Relaxed structures: Os(0001) on Zr-ended Zr2SnC(0001) (211 MAX structure)

The metal film is strained to fit the substrate, and the learned potential PET-MAD placed it. DFT then relaxed the substrate's upper half and the film's two nearest planes, with the rest of the film rigid.

The interface (18 C, 52 Os, 18 Sn and 36 Zr atoms), relaxed in r2SCAN+rVV10:
124
Lattice="-5.0483 8.7439 0 -10.0966 0 0 0 0 32.3278" pbc="T T F"
Sn -10.097 1.944 5.5
Sn -6.731 1.944 5.5
Sn -3.366 1.944 5.5
Sn -11.78 4.859 5.5
Sn -8.414 4.859 5.5
Sn -5.049 4.859 5.5
Sn -13.462 7.774 5.5
Sn -10.097 7.774 5.5
Sn -6.731 7.774 5.5
Zr -8.414 0.971 8.073
Zr -5.048 0.971 8.073
Zr -1.683 0.971 8.073
Zr -10.096 3.886 8.073
Zr -6.731 3.886 8.073
Zr -3.365 3.886 8.073
Zr -11.779 6.8 8.073
Zr -8.414 6.8 8.073
Zr -5.048 6.8 8.073
C -6.731 0 9.316
C -3.366 0 9.316
C 0 0 9.316
C -8.414 2.915 9.316
C -5.048 2.915 9.316
C -1.683 2.915 9.316
C -10.097 5.829 9.316
C -6.731 5.829 9.316
C -3.366 5.829 9.316
Zr -10.096 1.943 10.563
Zr -6.731 1.943 10.563
Zr -3.365 1.943 10.563
Zr -11.779 4.858 10.563
Zr -8.414 4.858 10.563
Zr -5.048 4.858 10.563
Zr -13.462 7.772 10.563
Zr -10.096 7.772 10.563
Zr -6.731 7.772 10.563
Sn -8.411 0.975 12.986
Sn -5.027 0.967 12.975
Sn -1.659 0.965 12.986
Sn -10.097 3.869 12.986
Sn -6.722 3.866 12.975
Sn -3.353 3.884 12.974
Sn -11.785 6.8 12.975
Sn -8.405 6.78 12.975
Sn -5.051 6.795 12.975
Zr -10.096 1.942 15.437
Zr -6.722 1.931 15.401
Zr -3.359 1.952 15.392
Zr -8.41 4.846 15.391
Zr -11.777 4.87 15.399
Zr -5.051 4.856 15.376
Zr -13.477 7.772 15.393
Zr -10.099 7.771 15.389
Zr -6.748 7.769 15.401
C -3.385 0.003 16.594
C -5.03 2.919 16.604
C -11.763 2.954 16.649
C -10.087 5.84 16.591
C -6.739 5.809 16.603
C -3.384 5.839 16.603
C -11.775 8.723 16.594
C -8.389 2.879 16.653
C -5.093 8.739 16.654
Zr -8.388 0.859 17.921
Zr -5.05 0.968 17.935
Zr -1.794 1.011 17.921
Zr -6.681 3.872 17.922
Zr -3.375 3.933 17.922
Zr -10.014 3.963 17.923
Zr -11.782 6.793 17.934
Zr -8.42 6.799 17.935
Zr -5.093 6.763 17.92
Os -5.897 2.174 20.344
Os -5.064 4.822 20.327
Os -12.454 5.433 20.341
Os -6.943 6.855 20.344
Os -3.848 0.089 20.351
Os -3.133 2.721 20.369
Os -10.59 3.386 20.447
Os -7.851 4.187 20.374
Os -9.772 6.132 20.351
Os -14.308 7.547 20.378
Os -11.673 8.248 20.354
Os -1.07 0.748 20.455
Os -8.592 1.567 20.461
Os -5.439 0.564 22.467
Os -2.737 1.22 22.5
Os -7.379 2.595 22.509
Os -4.676 3.256 22.472
Os -12.079 3.93 22.505
Os -9.349 4.602 22.5
Os -6.616 5.263 22.473
Os -3.906 5.938 22.474
Os -11.288 6.624 22.465
Os -8.564 7.273 22.465
Os -5.836 7.934 22.509
Os -13.209 8.636 22.505
Os -10.116 1.906 22.554
Os -3.901 0.111 24.588
Os -1.183 0.784 24.588
Os -8.561 1.456 24.588
Os -5.843 2.129 24.588
Os -3.124 2.801 24.588
Os -10.503 3.474 24.588
Os -7.784 4.147 24.588
Os -5.066 4.819 24.588
Os -12.444 5.492 24.588
Os -9.726 6.164 24.588
Os -7.008 6.837 24.588
Os -14.386 7.51 24.588
Os -11.668 8.182 24.588
Os -5.454 0.559 26.743
Os -2.736 1.232 26.743
Os -10.114 1.905 26.743
Os -7.396 2.577 26.743
Os -4.678 3.25 26.743
Os -12.056 3.922 26.743
Os -9.337 4.595 26.743
Os -6.619 5.268 26.743
Os -3.901 5.94 26.743
Os -11.279 6.613 26.743
Os -8.561 7.285 26.743
Os -5.843 7.958 26.743
Os -13.221 8.631 26.743

The substrate's slab alone (18 C, 18 Sn and 36 Zr atoms), relaxed in r2SCAN+rVV10:
72
Lattice="-5.0483 8.7439 0 -10.0966 0 0 0 0 32.3278" pbc="T T F"
Sn -10.097 1.944 5.5
Sn -6.731 1.944 5.5
Sn -3.366 1.944 5.5
Sn -11.78 4.859 5.5
Sn -8.414 4.859 5.5
Sn -5.049 4.859 5.5
Sn -13.462 7.774 5.5
Sn -10.097 7.774 5.5
Sn -6.731 7.774 5.5
Zr -8.414 0.971 8.073
Zr -5.048 0.971 8.073
Zr -1.683 0.971 8.073
Zr -10.096 3.886 8.073
Zr -6.731 3.886 8.073
Zr -3.365 3.886 8.073
Zr -11.779 6.8 8.073
Zr -8.414 6.8 8.073
Zr -5.048 6.8 8.073
C -6.731 0 9.316
C -3.366 0 9.316
C 0 0 9.316
C -8.414 2.915 9.316
C -5.048 2.915 9.316
C -1.683 2.915 9.316
C -10.097 5.829 9.316
C -6.731 5.829 9.316
C -3.366 5.829 9.316
Zr -10.096 1.943 10.563
Zr -6.731 1.943 10.563
Zr -3.365 1.943 10.563
Zr -11.779 4.858 10.563
Zr -8.414 4.858 10.563
Zr -5.048 4.858 10.563
Zr -13.462 7.772 10.563
Zr -10.096 7.772 10.563
Zr -6.731 7.772 10.563
Sn -8.414 0.972 12.969
Sn -5.048 0.972 12.969
Sn -1.683 0.972 12.969
Sn -10.097 3.886 12.969
Sn -6.731 3.886 12.969
Sn -3.365 3.886 12.969
Sn -11.779 6.801 12.969
Sn -8.414 6.801 12.969
Sn -5.048 6.801 12.969
Zr -10.098 1.939 15.391
Zr -6.732 1.939 15.391
Zr -3.367 1.939 15.391
Zr -11.781 4.854 15.391
Zr -8.415 4.854 15.391
Zr -5.05 4.854 15.391
Zr -13.464 7.768 15.391
Zr -10.098 7.768 15.391
Zr -6.732 7.768 15.391
C -8.415 2.91 16.645
C -5.05 2.91 16.645
C -1.684 2.91 16.645
C -10.098 5.825 16.645
C -6.732 5.825 16.645
C -3.367 5.825 16.645
C -11.781 8.739 16.645
C -8.415 8.739 16.645
C -5.05 8.739 16.645
Zr -8.415 0.967 17.868
Zr -5.05 0.967 17.868
Zr -1.684 0.967 17.868
Zr -10.098 3.882 17.868
Zr -6.733 3.882 17.868
Zr -3.367 3.882 17.868
Zr -11.781 6.796 17.868
Zr -8.415 6.796 17.868
Zr -5.05 6.796 17.868

The strained film alone (52 Os atoms), relaxed in r2SCAN+rVV10:
52
Lattice="-5.0483 8.7439 0 -10.0966 0 0 0 0 32.3278" pbc="T T F"
Os -3.903 0.103 20.261
Os -1.185 0.775 20.261
Os -8.563 1.448 20.261
Os -5.845 2.121 20.261
Os -3.127 2.793 20.261
Os -10.505 3.466 20.261
Os -7.787 4.138 20.261
Os -5.068 4.811 20.261
Os -12.447 5.484 20.261
Os -9.728 6.156 20.261
Os -7.01 6.829 20.261
Os -14.388 7.502 20.261
Os -11.67 8.174 20.261
Os -5.457 0.551 22.308
Os -2.738 1.224 22.308
Os -10.117 1.896 22.308
Os -7.398 2.569 22.308
Os -4.68 3.242 22.308
Os -12.058 3.914 22.308
Os -9.34 4.587 22.308
Os -6.622 5.259 22.308
Os -3.903 5.932 22.308
Os -11.282 6.604 22.308
Os -8.563 7.277 22.308
Os -5.845 7.95 22.308
Os -13.223 8.622 22.308
Os -3.904 0.102 24.424
Os -1.185 0.775 24.424
Os -8.564 1.448 24.424
Os -5.845 2.12 24.424
Os -3.127 2.793 24.424
Os -10.505 3.465 24.424
Os -7.787 4.138 24.424
Os -5.069 4.811 24.424
Os -12.447 5.483 24.424
Os -9.729 6.156 24.424
Os -7.01 6.828 24.424
Os -14.389 7.501 24.424
Os -11.67 8.174 24.424
Os -5.457 0.551 26.579
Os -2.739 1.223 26.579
Os -10.117 1.896 26.579
Os -7.399 2.569 26.579
Os -4.68 3.241 26.579
Os -12.059 3.914 26.579
Os -9.34 4.586 26.579
Os -6.622 5.259 26.579
Os -3.904 5.932 26.579
Os -11.282 6.604 26.579
Os -8.564 7.277 26.579
Os -5.845 7.949 26.579
Os -13.224 8.622 26.579
